Relaxed crystal structures

CuC2S2O6F6 (P-1), relaxed in r2SCAN+U+rVV10:
{"group": "P-1", "cell": {"a": 4.735, "b": 4.867, "c": 10.529, "alpha": 88.01, "beta": 77.3, "gamma": 61.76}, "sites": [["Cu", "1a", 0, 0, 0], ["C", "2i", 0.4436, 0.792, 0.336], ["S", "2i", 0.4483, 0.2734, 0.8438], ["O", "2i", 0.1392, 0.2588, 0.8814], ["O", "2i", 0.2755, 0.9928, 0.1175], ["O", "2i", 0.4168, 0.5765, 0.8698], ["F", "2i", 0.1611, 0.7878, 0.3824], ["F", "2i", 0.3192, 0.4354, 0.6166], ["F", "2i", 0.4115, 0.0666, 0.3712]]}

CuC4H4O4·H2O (Pmn21), relaxed in r2SCAN+U+rVV10:
{"group": "Pmn2_1", "cell": {"a": 7.042, "b": 6.019, "c": 6.582}, "sites": [["Cu", "2a", 0, 0.084, 0], ["H", "2a", 0, 0.4712, 0.5455], ["H", "2a", 0, 0.5853, 0.0886], ["H", "4b", 0.1103, 0.8594, 0.7057], ["H", "4b", 0.1263, 0.3258, 0.3556], ["C", "2a", 0, 0.4254, 0.3852], ["C", "2a", 0, 0.6299, 0.2507], ["C", "4b", 0.1767, 0.7738, 0.2766], ["O", "2a", 0, 0.8035, 0.7793], ["O", "4b", 0.1958, 0.9468, 0.1683], ["O", "4b", 0.2011, 0.2852, 0.9046]]}

CuC3H2O4·H2O (Pmn21), relaxed in r2SCAN+U+rVV10:
{"group": "Pmn2_1", "cell": {"a": 7.102, "b": 5.67, "c": 6.654}, "sites": [["Cu", "2a", 0, 0.0924, 0], ["H", "2a", 0, 0.4762, 0.3541], ["H", "2a", 0, 0.565, 0.0941], ["H", "4b", 0.1098, 0.8348, 0.7168], ["C", "2a", 0, 0.6247, 0.2508], ["C", "4b", 0.1762, 0.7717, 0.277], ["O", "2a", 0, 0.786, 0.7938], ["O", "4b", 0.1942, 0.9594, 0.175], ["O", "4b", 0.2019, 0.2987, 0.8997]]}

CuZn(OH)3Cl (P21/m), relaxed in r2SCAN+U+rVV10:
{"group": "P2_1/m", "cell": {"a": 5.466, "b": 6.338, "c": 5.64, "beta": 91.39}, "sites": [["Cu", "2a", 0, 0, 0], ["Zn", "2e", 0.4888, 0.25, 0.023], ["O", "2e", 0.1381, 0.25, 0.8446], ["O", "4f", 0.3218, 0.5165, 0.1568], ["H", "2e", 0.0994, 0.25, 0.6759], ["H", "4f", 0.3086, 0.5462, 0.3248], ["Cl", "2e", 0.8031, 0.25, 0.3544]]}
